Relaxed structures from a DFT study of Au substituting for Si at the Σ19 (331)[1-10] symmetric tilt grain boundary in diamond-cubic Si

They can include metastable forms and reference structures, such as a clean host or a free molecule. Learned potentials proposed many of the starting structures, and made any amorphous part.

A periodic cell (AuSi155, net moment 0.2 μB), relaxed in r2SCAN:
156
Lattice="5.7745 8.3901 0 -5.7745 8.3901 0 0 0 32.5489" pbc="T T T"
Si -1.926 5.889 -0.003
Si -1.925 12.945 0
Si 1.923 12.945 0
Si -0.001 14.28 -0.002
Si -3.85 8.784 1.187
Si -0.001 8.784 1.189
Si 3.849 8.784 1.187
Si -1.927 7.512 1.649
Si 1.925 7.512 1.649
Si -0.001 15.903 1.651
Si -0.001 3.549 2.184
Si -1.925 11.943 2.199
Si 1.923 11.943 2.199
Si -3.851 10.645 2.595
Si -0.001 10.643 2.599
Si 3.849 10.645 2.595
Si -1.927 6.572 3.74
Si 1.924 6.572 3.74
Si -0.001 14.965 3.744
Si -0.001 5.235 3.874
Si -1.925 13.628 3.9
Si 1.922 13.628 3.9
Si -3.85 9.727 4.806
Si -0.001 9.726 4.811
Si 3.848 9.727 4.806
Si -0.001 0.02 5.183
Si -1.927 8.406 5.18
Si 1.925 8.406 5.179
Si -0.001 4.354 6.058
Si -1.924 12.753 6.096
Si 1.922 12.753 6.096
Si -1.926 3.054 6.426
Si 1.924 3.054 6.426
Si -0.001 11.441 6.436
Si -1.926 7.498 7.338
Si 1.925 7.498 7.338
Si -0.001 15.896 7.344
Si -3.854 6.168 7.634
Si 0 6.154 7.58
Si 3.852 6.168 7.634
Si -3.85 10.564 8.622
Si -0.001 10.561 8.632
Si 3.848 10.564 8.622
Si -0.001 0.845 8.917
Si -1.931 9.232 8.907
Si 1.929 9.232 8.906
Si 0 5.253 9.754
Si -1.919 13.678 9.835
Si 1.917 13.677 9.835
Si -1.935 3.969 10.168
Si 1.935 3.969 10.169
Si -0.001 12.354 10.184
Si -1.932 8.323 11.058
Si 1.931 8.324 11.058
Si -0.001 16.726 11.078
Si 0 6.994 11.305
Si -3.856 7.012 11.452
Si 3.855 7.013 11.452
Si -1.934 3.103 12.382
Si 1.934 3.103 12.384
Si 0 11.472 12.388
Si 0 1.776 12.53
Si -1.912 10.111 12.561
Si 1.912 10.112 12.56
Si -0.002 6.153 13.464
Si -3.861 6.103 13.665
Si 3.858 6.105 13.665
Si -1.902 4.85 14.038
Si 1.9 4.852 14.039
Si -0.002 13.178 14.067
Si 0.001 0.876 14.637
Si -1.982 9.182 14.674
Si 1.981 9.184 14.671
Si -3.891 7.933 15.126
Si 3.889 7.935 15.124
Au 0 7.821 15.166
Si 0 2.521 16.272
Si -1.918 3.868 16.253
Si 1.917 3.869 16.254
Si -1.945 10.885 16.277
Si 1.944 10.885 16.274
Si -0.001 12.2 16.273
Si -3.857 8.004 17.494
Si 3.853 8.006 17.493
Si -0.003 8.156 17.564
Si -0.002 0.904 17.936
Si -1.965 9.326 17.986
Si 1.96 9.326 17.983
Si -1.91 4.87 18.47
Si 1.909 4.871 18.47
Si -0.001 13.223 18.476
Si -3.853 6.136 18.887
Si 3.852 6.137 18.887
Si -0.001 6.203 18.861
Si 0 1.838 20.035
Si -1.957 10.256 20.069
Si 1.956 10.255 20.066
Si -1.903 3.201 20.198
Si 1.902 3.202 20.199
Si 0 11.553 20.191
Si -3.851 7.056 21.098
Si -0.001 7.074 21.091
Si 3.85 7.056 21.098
Si -1.931 8.386 21.467
Si 1.931 8.386 21.466
Si 0 16.769 21.463
Si -1.912 4.051 22.397
Si 1.912 4.052 22.398
Si 0 12.425 22.388
Si 0 5.372 22.738
Si -1.925 13.736 22.727
Si 1.925 13.736 22.727
Si 0 0.883 23.627
Si -1.928 9.274 23.631
Si 1.928 9.274 23.63
Si -3.852 10.611 23.912
Si 0 10.605 23.912
Si 3.853 10.611 23.912
Si -3.849 6.214 24.926
Si 0.001 6.226 24.935
Si 3.851 6.214 24.926
Si -1.928 7.552 25.212
Si 1.929 7.552 25.212
Si 0.001 15.938 25.206
Si -1.923 3.086 26.113
Si 1.924 3.086 26.113
Si 0 11.473 26.113
Si -1.924 12.785 26.45
Si 0 4.399 26.45
Si 1.925 12.785 26.45
Si 0 0.049 27.368
Si -1.927 8.441 27.372
Si 1.927 8.441 27.372
Si -3.851 9.76 27.739
Si 0 9.758 27.739
Si 3.851 9.76 27.739
Si 0 5.261 28.647
Si -1.925 13.649 28.648
Si 1.924 13.649 28.648
Si -1.926 6.596 28.801
Si 1.925 6.596 28.801
Si 0 14.986 28.8
Si -3.851 10.66 29.953
Si -0.001 10.659 29.953
Si 3.85 10.66 29.953
Si -0.001 3.568 30.343
Si -1.925 11.957 30.348
Si 1.924 11.957 30.348
Si -1.926 7.521 30.899
Si 1.925 7.521 30.899
Si 0 15.911 30.898
Si -3.85 8.794 31.359
Si 0 8.793 31.36
Si 3.85 8.794 31.359
Si -0.001 4.555 32.541
Si 1.924 5.889 32.546

A periodic cell (AuSi155, net moment 0.2 μB), relaxed in r2SCAN:
156
Lattice="5.7745 8.3901 0 -5.7745 8.3901 0 0 0 32.5489" pbc="T T T"
Si -1.925 12.959 -0.002
Si 1.924 12.959 -0.002
Si -0.001 14.294 0.001
Si -3.852 8.81 1.181
Si -0.001 8.808 1.182
Si 3.85 8.809 1.181
Si -1.928 7.538 1.639
Si 1.926 7.538 1.639
Si -0.001 15.927 1.647
Si -0.001 3.58 2.181
Si -1.926 11.971 2.2
Si 1.923 11.971 2.199
Si -3.853 10.674 2.591
Si -0.001 10.672 2.593
Si 3.85 10.674 2.591
Si -1.929 6.614 3.734
Si 1.925 6.614 3.734
Si -0.002 15.003 3.746
Si -0.002 5.281 3.861
Si -1.927 13.667 3.896
Si 1.923 13.666 3.896
Si -3.854 9.773 4.807
Si -0.002 9.769 4.808
Si 3.849 9.773 4.807
Si -0.002 0.062 5.184
Si -1.931 8.452 5.172
Si 1.926 8.452 5.173
Si -0.003 4.421 6.046
Si -1.929 12.803 6.095
Si 1.923 12.802 6.095
Si -1.916 3.113 6.42
Si 1.91 3.113 6.421
Si -0.003 11.492 6.428
Si -1.931 7.56 7.333
Si 1.925 7.56 7.333
Si -0.003 15.949 7.349
Si -3.853 6.222 7.631
Si -0.004 6.218 7.578
Si 3.846 6.223 7.631
Si -3.87 10.644 8.623
Si -0.003 10.619 8.624
Si 3.863 10.642 8.621
Si -0.003 0.899 8.927
Si -1.953 9.314 8.883
Si 1.945 9.313 8.884
Si -0.006 5.367 9.77
Si -1.927 13.737 9.834
Si 1.92 13.736 9.833
Si -1.92 4.051 10.18
Si 1.911 4.054 10.181
Si -0.004 12.42 10.17
Si -1.944 8.411 11.022
Si 1.932 8.407 11.023
Si -0.003 16.773 11.093
Si -0.007 7.115 11.33
Si -3.842 7.064 11.454
Si 3.834 7.065 11.455
Si -1.918 3.193 12.398
Si 1.902 3.202 12.403
Si -0.005 11.536 12.37
Si -0.004 1.834 12.539
Si -1.933 10.2 12.534
Si 1.921 10.196 12.53
Au -0.007 6.124 13.506
Si -3.853 6.135 13.671
Si 3.849 6.142 13.674
Si -0.004 13.208 14.077
Si -1.955 4.848 14.171
Si 1.947 4.866 14.187
Si 0.008 0.889 14.632
Si -1.902 9.177 14.602
Si 1.92 9.191 14.607
Si 0.019 7.873 15.147
Si -3.861 7.979 15.098
Si 3.874 7.985 15.101
Si 0.003 2.498 16.296
Si -1.959 3.789 16.312
Si 1.966 3.786 16.317
Si -1.891 10.81 16.279
Si 1.9 10.816 16.285
Si 0.002 12.188 16.273
Si 0.006 7.929 17.52
Si -3.851 7.961 17.477
Si 3.857 7.963 17.479
Si 0.003 0.857 17.938
Si -1.915 9.21 17.953
Si 1.921 9.212 17.956
Si -1.938 4.779 18.509
Si 1.947 4.778 18.512
Si 0.003 13.177 18.486
Si -3.853 6.095 18.887
Si 0.004 6.056 18.901
Si 3.86 6.097 18.888
Si 0.004 1.776 20.04
Si -1.92 10.156 20.042
Si 1.928 10.158 20.044
Si -1.925 3.104 20.21
Si 1.934 3.103 20.212
Si 0.003 11.495 20.193
Si -3.85 7.007 21.1
Si 0.004 6.992 21.104
Si 3.856 7.008 21.101
Si -1.919 8.317 21.473
Si 1.925 8.318 21.474
Si 0.003 16.719 21.475
Si -1.924 3.984 22.399
Si 1.93 3.983 22.4
Si 0.003 12.374 22.387
Si 0.003 5.291 22.737
Si -1.92 13.687 22.728
Si 1.926 13.687 22.728
Si 0.002 0.843 23.633
Si -1.921 9.228 23.63
Si 1.926 9.228 23.631
Si -3.845 10.562 23.923
Si 0.002 10.563 23.916
Si 3.85 10.562 23.922
Si -3.849 6.179 24.923
Si 0.002 6.177 24.928
Si 3.853 6.179 24.924
Si -1.923 7.51 25.211
Si 1.927 7.51 25.211
Si 0.002 15.903 25.212
Si -1.924 3.056 26.116
Si 1.928 3.056 26.116
Si 0.001 11.447 26.111
Si 0.001 4.366 26.453
Si -1.923 12.758 26.453
Si 1.926 12.758 26.452
Si 0.001 0.029 27.369
Si -1.924 8.419 27.367
Si 1.926 8.419 27.367
Si -3.848 9.738 27.742
Si 0.001 9.738 27.739
Si 3.85 9.738 27.741
Si 0.001 5.247 28.645
Si -1.924 13.637 28.646
Si 1.925 13.637 28.646
Si -1.924 6.582 28.801
Si 1.926 6.582 28.801
Si 0.001 14.973 28.803
Si -3.849 10.657 29.949
Si 0 10.657 29.948
Si 3.85 10.657 29.949
Si 0 3.565 30.343
Si -1.924 11.955 30.349
Si 1.924 11.955 30.349
Si -1.926 7.525 30.892
Si 1.926 7.525 30.892
Si 0 15.914 30.895
Si -3.851 8.797 31.354
Si 0 8.796 31.354
Si 3.851 8.797 31.354
Si -0.001 4.569 32.536
Si -1.926 5.903 32.545
Si 1.924 5.903 32.545

A periodic cell (AuSi155, net moment 0.2 μB), relaxed in r2SCAN:
156
Lattice="5.7745 8.3901 0 -5.7745 8.3901 0 0 0 32.5489" pbc="T T T"
Si -0.001 4.558 0
Si -1.926 5.894 0
Si 1.924 5.894 0
Si -1.926 12.948 0
Si 1.924 12.948 0
Si -0.001 14.287 0
Si -3.851 8.796 1.19
Si -0.001 8.794 1.19
Si 3.849 8.796 1.19
Si -1.926 7.521 1.652
Si 1.925 7.521 1.652
Si -0.001 15.913 1.658
Si -0.001 3.565 2.206
Si -1.926 11.955 2.206
Si 1.924 11.955 2.206
Si -3.851 10.655 2.607
Si -0.001 10.655 2.603
Si 3.85 10.655 2.607
Si -1.926 6.591 3.751
Si 1.925 6.592 3.751
Si -0.001 14.985 3.762
Si -0.001 5.255 3.907
Si -1.925 13.645 3.908
Si 1.923 13.645 3.908
Si -3.852 9.748 4.825
Si -0.001 9.746 4.819
Si 3.85 9.748 4.825
Si -0.001 0.038 5.216
Si -1.926 8.427 5.192
Si 1.925 8.427 5.192
Si -0.001 4.387 6.107
Si -1.925 12.775 6.107
Si 1.923 12.775 6.106
Si -1.925 3.076 6.449
Si 1.923 3.076 6.45
Si -0.001 11.462 6.444
Si -1.927 7.528 7.355
Si 1.925 7.528 7.355
Si -0.001 15.923 7.392
Si -3.848 6.19 7.646
Si -0.001 6.195 7.643
Si 3.847 6.19 7.647
Si -0.001 10.587 8.643
Si -3.85 10.596 8.652
Si 3.848 10.596 8.652
Si -1.928 9.257 8.93
Si 1.926 9.257 8.93
Si -0.002 0.885 8.975
Si -0.001 5.321 9.844
Si -1.928 13.701 9.844
Si 1.927 13.701 9.844
Si -1.916 4.001 10.202
Si 1.915 4.002 10.201
Si -0.001 12.392 10.18
Si -1.93 8.357 11.089
Si 1.928 8.358 11.089
Si -0.002 16.771 11.154
Si -3.86 7.042 11.445
Si 3.856 7.041 11.448
Si -0.001 7.045 11.46
Si -1.91 3.127 12.409
Si 1.911 3.127 12.408
Si -0.001 11.514 12.376
Si -1.933 10.187 12.534
Si 1.933 10.189 12.533
Si 0.001 1.789 12.693
Si -3.856 6.101 13.626
Si 3.852 6.102 13.632
Si 0 6.15 13.672
Si 1.924 4.849 14.062
Si -1.93 4.854 14.056
Si -0.002 13.199 14.073
Si -1.936 9.264 14.632
Si 1.94 9.268 14.632
Si 0.006 0.719 14.789
Si -3.799 7.895 15.093
Si 3.805 7.902 15.092
Si 0.002 8.009 15.087
Au -0.022 2.615 16.274
Si -1.99 3.992 16.274
Si 1.971 3.966 16.274
Si -1.972 10.903 16.274
Si 1.965 10.907 16.274
Si -0.003 12.203 16.274
Si -3.799 7.895 17.456
Si 3.805 7.902 17.457
Si 0.002 8.009 17.462
Si 0.006 0.719 17.76
Si -1.937 9.264 17.916
Si 1.94 9.268 17.916
Si 1.924 4.849 18.487
Si -1.93 4.854 18.493
Si -0.002 13.199 18.476
Si -3.857 6.101 18.923
Si 3.851 6.101 18.917
Si -0.001 6.15 18.877
Si 0.001 1.789 19.856
Si -1.933 10.187 20.015
Si 1.932 10.188 20.015
Si -1.91 3.127 20.14
Si 1.911 3.127 20.14
Si -0.001 11.514 20.173
Si -3.86 7.042 21.103
Si -0.001 7.045 21.089
Si 3.856 7.041 21.1
Si -0.003 16.771 21.394
Si -1.931 8.357 21.46
Si 1.928 8.357 21.459
Si -1.916 4.001 22.347
Si 1.914 4.001 22.347
Si -0.001 12.392 22.369
Si -0.001 5.321 22.704
Si -1.929 13.701 22.704
Si 1.927 13.701 22.705
Si -0.002 0.885 23.574
Si -1.928 9.257 23.619
Si 1.926 9.257 23.619
Si -3.851 10.596 23.896
Si -0.001 10.586 23.906
Si 3.848 10.596 23.897
Si -3.849 6.19 24.902
Si -0.001 6.195 24.905
Si 3.847 6.19 24.902
Si -1.927 7.528 25.193
Si 1.925 7.528 25.193
Si -0.001 15.923 25.156
Si -1.925 3.076 26.099
Si 1.923 3.075 26.099
Si -0.001 11.462 26.105
Si -0.001 4.387 26.441
Si -1.925 12.775 26.442
Si 1.923 12.775 26.442
Si -0.001 0.038 27.332
Si -1.926 8.427 27.356
Si 1.925 8.427 27.356
Si -3.852 9.748 27.723
Si -0.001 9.746 27.73
Si 3.85 9.748 27.723
Si -0.001 5.255 28.641
Si -1.925 13.645 28.64
Si 1.923 13.645 28.641
Si -1.926 6.591 28.798
Si 1.925 6.591 28.798
Si -0.001 14.985 28.787
Si -3.851 10.655 29.942
Si -0.001 10.655 29.945
Si 3.85 10.655 29.942
Si -0.001 3.565 30.343
Si -1.926 11.955 30.343
Si 1.924 11.955 30.343
Si -1.926 7.521 30.896
Si 1.925 7.521 30.896
Si -0.001 15.913 30.891
Si -3.851 8.795 31.358
Si -0.001 8.794 31.359
Si 3.849 8.796 31.358

A periodic cell (AuSi155, net moment 0.6 μB), relaxed in r2SCAN:
156
Lattice="5.7745 8.3901 0 -5.7745 8.3901 0 0 0 32.5489" pbc="T T T"
Si -0.001 4.562 0.005
Si -1.926 5.898 0.005
Si 1.924 5.898 0.005
Si -1.925 12.953 0.005
Si 1.923 12.953 0.006
Si -0.001 14.292 0.017
Si -3.851 8.799 1.201
Si -0.001 8.798 1.195
Si 3.849 8.799 1.201
Si -1.926 7.524 1.659
Si 1.924 7.524 1.659
Si -0.001 15.918 1.678
Si -0.001 3.572 2.211
Si -1.925 11.962 2.211
Si 1.923 11.962 2.212
Si -3.85 10.664 2.612
Si -0.001 10.661 2.606
Si 3.849 10.663 2.612
Si -1.927 6.596 3.759
Si 1.924 6.595 3.758
Si -0.002 14.991 3.787
Si -0.002 5.258 3.917
Si -1.927 13.647 3.92
Si 1.924 13.648 3.92
Si -3.85 9.762 4.83
Si -0.001 9.754 4.821
Si 3.849 9.76 4.83
Si 0.001 0.062 5.23
Si -1.928 8.437 5.194
Si 1.925 8.436 5.193
Si -0.002 4.389 6.118
Si -1.928 12.776 6.119
Si 1.923 12.776 6.119
Si -1.922 3.074 6.469
Si 1.916 3.073 6.473
Si -0.002 11.464 6.453
Si -1.929 7.538 7.355
Si 1.926 7.537 7.353
Si 0.001 15.95 7.41
Si -3.856 6.209 7.639
Si -0.002 6.208 7.64
Si 3.858 6.213 7.633
Si -0.003 10.581 8.649
Si -3.865 10.586 8.68
Si 3.854 10.586 8.674
Si -1.935 9.256 8.938
Si 1.926 9.254 8.938
Si -0.007 0.872 9.069
Si 0 5.342 9.839
Si -1.923 13.695 9.803
Si 1.921 13.7 9.818
Si -1.921 4.025 10.175
Si 1.929 4.034 10.168
Si 0 12.392 10.175
Si -1.949 8.368 11.101
Si 1.93 8.358 11.098
Si -0.032 16.602 11.233
Si -3.834 6.982 11.471
Si 3.804 6.958 11.468
Si -0.011 7.058 11.464
Au 0.044 1.872 12.447
Si -1.955 3.218 12.377
Si 1.977 3.267 12.381
Si 0.003 11.518 12.369
Si -1.951 10.222 12.519
Si 1.95 10.209 12.519
Si -3.849 6.104 13.679
Si 0 6.143 13.672
Si 3.855 6.113 13.689
Si -1.922 4.849 14.084
Si 1.937 4.873 14.094
Si 0.001 13.198 14.075
Si -0.005 0.767 14.533
Si -1.932 9.274 14.604
Si 1.926 9.268 14.607
Si -3.83 7.964 15.067
Si -0.005 8.005 15.073
Si 3.832 7.969 15.074
Si 0.002 2.479 16.149
Si -1.917 3.82 16.256
Si 1.917 3.824 16.257
Si -1.931 10.884 16.268
Si 1.929 10.882 16.267
Si 0 12.21 16.272
Si -3.845 7.973 17.441
Si -0.001 7.987 17.45
Si 3.845 7.973 17.444
Si 0 0.866 17.848
Si -1.927 9.255 17.914
Si 1.927 9.255 17.914
Si -1.916 4.814 18.461
Si 1.916 4.815 18.463
Si 0 13.207 18.468
Si -3.845 6.113 18.856
Si 0 6.124 18.862
Si 3.845 6.113 18.858
Si 0 1.8 19.962
Si -1.928 10.185 20.012
Si 1.927 10.185 20.012
Si -1.922 3.133 20.165
Si 1.922 3.133 20.166
Si 0 11.52 20.169
Si -3.847 7.027 21.07
Si -0.001 7.031 21.078
Si 3.847 7.027 21.072
Si 0 16.744 21.418
Si -1.926 8.35 21.452
Si 1.925 8.35 21.452
Si -1.922 4.004 22.365
Si 1.922 4.004 22.366
Si 0 12.393 22.367
Si 0 5.319 22.708
Si -1.926 13.706 22.703
Si 1.925 13.706 22.702
Si 0 0.862 23.592
Si -1.926 9.25 23.615
Si 1.925 9.25 23.615
Si -3.851 10.584 23.9
Si 0 10.584 23.903
Si 3.85 10.584 23.9
Si -3.85 6.192 24.904
Si 0 6.193 24.909
Si 3.849 6.192 24.905
Si -1.926 7.527 25.197
Si 1.925 7.527 25.196
Si 0 15.919 25.184
Si -1.924 3.069 26.103
Si 1.924 3.07 26.103
Si 0 11.459 26.103
Si -0.001 4.383 26.444
Si -1.925 12.773 26.442
Si 1.924 12.773 26.441
Si 0 0.037 27.353
Si -1.926 8.427 27.36
Si 1.925 8.427 27.36
Si -3.85 9.747 27.733
Si 0 9.747 27.733
Si 3.85 9.747 27.733
Si -0.001 5.254 28.644
Si -1.925 13.644 28.642
Si 1.924 13.644 28.642
Si -1.926 6.591 28.802
Si 1.925 6.591 28.802
Si -0.001 14.982 28.802
Si -0.001 10.656 29.949
Si -3.85 10.657 29.951
Si 3.849 10.657 29.951
Si -0.001 3.567 30.349
Si -1.925 11.958 30.348
Si 1.923 11.958 30.349
Si -1.926 7.523 30.901
Si 1.925 7.523 30.901
Si 0 15.913 30.904
Si -3.851 8.797 31.368
Si -0.001 8.796 31.363
Si 3.85 8.797 31.367

A periodic cell (AuSi155, net moment 0.2 μB), relaxed in r2SCAN:
156
Lattice="5.7745 8.3901 0 -5.7745 8.3901 0 0 0 32.5489" pbc="T T T"
Si 0 4.563 0.001
Si -1.925 5.898 0.002
Si 1.925 5.898 0.002
Si -1.924 12.954 0.004
Si 1.924 12.954 0.004
Si 0 14.292 0.009
Si -3.85 8.8 1.193
Si 0 8.799 1.192
Si 3.85 8.8 1.193
Si -1.925 7.525 1.654
Si 1.925 7.525 1.654
Si 0 15.92 1.666
Si 0 3.572 2.205
Si -1.924 11.963 2.209
Si 1.923 11.963 2.209
Si -3.85 10.663 2.604
Si 0 10.661 2.604
Si 3.849 10.663 2.604
Si -1.926 6.597 3.753
Si 1.925 6.597 3.753
Si 0 14.995 3.773
Si 0 5.261 3.908
Si -1.924 13.652 3.914
Si 1.923 13.652 3.914
Si -3.849 9.759 4.82
Si 0 9.754 4.819
Si 3.848 9.759 4.82
Si -0.001 0.059 5.218
Si -1.927 8.436 5.19
Si 1.926 8.436 5.19
Si -0.001 4.392 6.107
Si -1.923 12.784 6.115
Si 1.922 12.784 6.115
Si -1.925 3.08 6.449
Si 1.923 3.08 6.449
Si -0.001 11.467 6.448
Si -1.929 7.538 7.352
Si 1.927 7.538 7.352
Si -0.001 15.951 7.396
Si -3.858 6.211 7.643
Si -0.001 6.207 7.634
Si 3.856 6.211 7.643
Si -0.001 10.591 8.646
Si -3.848 10.599 8.652
Si 3.847 10.6 8.652
Si -1.927 9.259 8.932
Si 1.926 9.259 8.932
Si -0.001 0.894 9.011
Si -0.001 5.331 9.83
Si -1.911 13.729 9.839
Si 1.909 13.73 9.839
Si -1.936 4.034 10.157
Si 1.935 4.034 10.157
Si -0.001 12.397 10.182
Si -1.93 8.352 11.09
Si 1.928 8.352 11.09
Si -0.001 16.773 11.219
Si -3.853 7.038 11.482
Si -0.001 7.04 11.457
Si 3.851 7.037 11.482
Si -1.938 3.161 12.349
Si 1.936 3.161 12.348
Si 0 11.506 12.377
Si -1.937 10.181 12.531
Si 1.936 10.18 12.531
Si -0.001 1.919 12.608
Si -3.838 6.073 13.663
Si -0.001 6.13 13.666
Si 3.835 6.071 13.662
Si -1.917 4.815 14.048
Si 1.913 4.814 14.048
Si -0.001 13.188 14.073
Si -1.952 9.239 14.623
Si 1.953 9.239 14.622
Au -0.001 0.739 14.65
Si -3.764 7.841 15.127
Si 3.765 7.839 15.124
Si -0.001 7.99 15.079
Si 0.003 2.585 16.174
Si -1.936 3.862 16.258
Si 1.939 3.864 16.258
Si -1.938 10.875 16.263
Si 1.94 10.875 16.263
Si 0.001 12.196 16.271
Si 0 7.985 17.448
Si -3.83 7.939 17.46
Si 3.83 7.939 17.458
Si 0 0.857 17.794
Si -1.93 9.253 17.918
Si 1.93 9.253 17.917
Si -1.924 4.831 18.476
Si 1.925 4.832 18.477
Si 0 13.199 18.475
Si -3.854 6.109 18.897
Si 0 6.13 18.869
Si 3.855 6.109 18.897
Si 0 1.799 19.931
Si -1.929 10.185 20.015
Si 1.93 10.185 20.015
Si -1.919 3.133 20.16
Si 1.92 3.133 20.16
Si 0.001 11.516 20.175
Si -3.854 7.03 21.095
Si 0 7.035 21.084
Si 3.854 7.03 21.095
Si 0 16.756 21.414
Si -1.928 8.35 21.456
Si 1.928 8.35 21.456
Si -1.921 4.004 22.363
Si 1.921 4.004 22.363
Si 0 12.392 22.373
Si 0 5.319 22.709
Si -1.925 13.703 22.713
Si 1.925 13.703 22.714
Si 0 0.87 23.589
Si -1.926 9.251 23.618
Si 1.926 9.251 23.618
Si -3.85 10.588 23.9
Si 0 10.583 23.906
Si 3.85 10.588 23.9
Si -3.849 6.191 24.911
Si 0 6.194 24.909
Si 3.849 6.191 24.911
Si -1.925 7.527 25.197
Si 1.926 7.527 25.197
Si 0 15.921 25.177
Si -1.925 3.071 26.102
Si 1.925 3.071 26.102
Si 0 11.46 26.106
Si 0 4.383 26.443
Si -1.924 12.772 26.446
Si 1.924 12.772 26.446
Si 0 0.038 27.348
Si -1.925 8.427 27.36
Si 1.926 8.427 27.36
Si -3.85 9.748 27.73
Si 0 9.747 27.734
Si 3.85 9.748 27.73
Si 0 5.254 28.642
Si -1.924 13.644 28.644
Si 1.924 13.644 28.644
Si -1.925 6.591 28.8
Si 1.925 6.591 28.8
Si 0 14.983 28.796
Si -3.85 10.657 29.947
Si 0 10.657 29.949
Si 3.85 10.657 29.947
Si 0 3.567 30.346
Si -1.924 11.957 30.348
Si 1.924 11.957 30.348
Si -1.925 7.523 30.898
Si 1.925 7.523 30.898
Si 0 15.914 30.897
Si -3.85 8.797 31.361
Si 0 8.796 31.361
Si 3.85 8.797 31.361

A periodic cell (AuSi155, net moment 0.2 μB), relaxed in r2SCAN:
156
Lattice="5.7745 8.3901 0 -5.7745 8.3901 0 0 0 32.5489" pbc="T T T"
Si -0.003 4.557 0.002
Si -1.927 5.891 0.002
Si 1.923 5.889 0.002
Si -1.925 12.947 0.002
Si 1.923 12.947 0.002
Si -0.001 14.281 0.002
Si -3.851 8.785 1.19
Si -0.001 8.788 1.19
Si 3.848 8.788 1.19
Si -1.925 7.516 1.652
Si 1.924 7.516 1.652
Si -0.002 15.906 1.652
Si -0.002 3.56 2.198
Si -1.925 11.95 2.198
Si 1.924 11.951 2.2
Si -3.851 10.652 2.585
Si -0.001 10.652 2.596
Si 3.848 10.652 2.596
Si -1.925 6.582 3.745
Si 1.923 6.583 3.746
Si -0.002 14.973 3.745
Si -0.001 5.247 3.898
Si -1.926 13.637 3.898
Si 1.924 13.639 3.9
Si -3.851 9.739 4.788
Si 0 9.743 4.808
Si 3.848 9.743 4.808
Si -0.001 0.035 5.175
Si -1.926 8.425 5.174
Si 1.924 8.423 5.18
Si -0.001 4.375 6.092
Si -1.926 12.766 6.092
Si 1.924 12.77 6.096
Si -1.927 3.067 6.433
Si 1.924 3.059 6.406
Si 0 11.457 6.433
Si -1.925 7.526 7.333
Si 1.924 7.524 7.34
Si -0.002 15.916 7.333
Si -3.851 6.196 7.623
Si -0.003 6.192 7.618
Si 3.851 6.192 7.618
Si -3.85 10.567 8.588
Si 0.001 10.585 8.631
Si 3.846 10.585 8.631
Si -0.005 0.859 8.911
Si -1.921 9.248 8.911
Si 1.924 9.249 8.918
Si -0.002 5.316 9.813
Si -1.925 13.706 9.813
Si 1.924 13.716 9.823
Si 1.924 3.995 10.083
Si -1.929 4.01 10.159
Si 0.002 12.4 10.159
Si -1.915 8.347 11.073
Si 1.924 8.35 11.08
Si -0.01 16.738 11.073
Si -3.85 7.046 11.446
Si 0.005 7.023 11.45
Si 3.844 7.024 11.448
Si 1.924 3.11 12.243
Si -1.933 3.146 12.36
Si 0.006 11.536 12.36
Si -0.01 1.803 12.498
Si -1.918 10.194 12.497
Si 1.924 10.191 12.517
Si 0.022 6.101 13.664
Si 3.828 6.104 13.662
Si -3.849 6.162 13.666
Si 1.926 4.707 13.951
Si -1.933 4.844 14.058
Si 0.007 13.236 14.057
Si -0.004 0.915 14.616
Si -1.923 9.305 14.615
Si 1.924 9.261 14.617
Si -3.851 8.032 15.083
Si -0.004 7.987 15.079
Si 3.85 7.986 15.078
Si -0.065 2.552 16.276
Si -1.964 3.887 16.277
Au 1.922 3.988 16.278
Si -1.863 10.946 16.274
Si 1.922 10.88 16.276
Si 0.036 12.28 16.276
Si -3.854 8.03 17.467
Si -0.007 7.989 17.476
Si 3.848 7.987 17.476
Si -0.005 0.914 17.936
Si -1.93 9.307 17.935
Si 1.921 9.262 17.936
Si -1.934 4.845 18.496
Si 0.006 13.237 18.497
Si 1.924 4.711 18.603
Si 0.02 6.104 18.892
Si 3.827 6.105 18.893
Si -3.85 6.162 18.886
Si 1.923 10.191 20.036
Si -0.01 1.804 20.053
Si -1.919 10.195 20.053
Si -1.933 3.145 20.193
Si 0.005 11.536 20.193
Si 1.923 3.112 20.312
Si -3.851 7.047 21.106
Si 0.002 7.026 21.105
Si 3.845 7.026 21.106
Si -1.917 8.35 21.48
Si 1.923 8.35 21.473
Si -0.01 16.74 21.481
Si -1.929 4.01 22.394
Si 0.001 12.4 22.394
Si 1.923 3.996 22.472
Si -0.003 5.317 22.74
Si -1.926 13.707 22.74
Si 1.923 13.715 22.728
Si -0.005 0.86 23.642
Si 1.923 9.249 23.635
Si -1.923 9.25 23.642
Si 0.001 10.585 23.922
Si 3.846 10.585 23.922
Si -3.851 10.569 23.969
Si -3.851 6.195 24.928
Si -0.004 6.193 24.935
Si 3.85 6.193 24.935
Si -1.926 7.526 25.219
Si 1.923 7.525 25.213
Si -0.003 15.916 25.219
Si -1.928 3.067 26.121
Si -0.001 11.458 26.121
Si 1.923 3.06 26.151
Si -0.002 4.376 26.462
Si -1.926 12.767 26.462
Si 1.923 12.77 26.456
Si -0.002 0.035 27.378
Si -1.927 8.425 27.378
Si 1.923 8.423 27.373
Si -0.001 9.743 27.745
Si 3.847 9.743 27.745
Si -3.851 9.738 27.767
Si -0.002 5.248 28.656
Si -1.926 13.638 28.656
Si 1.923 13.639 28.653
Si -1.926 6.584 28.808
Si 1.923 6.583 28.806
Si -0.002 14.974 28.808
Si -3.851 10.651 29.97
Si -0.001 10.652 29.957
Si 3.847 10.652 29.957
Si -0.003 3.56 30.355
Si -1.925 11.95 30.355
Si 1.923 11.951 30.352
Si -1.926 7.517 30.901
Si 1.924 7.516 30.901
Si -0.001 15.907 30.902
Si -3.851 8.786 31.367
Si -0.001 8.788 31.363
Si 3.848 8.788 31.363
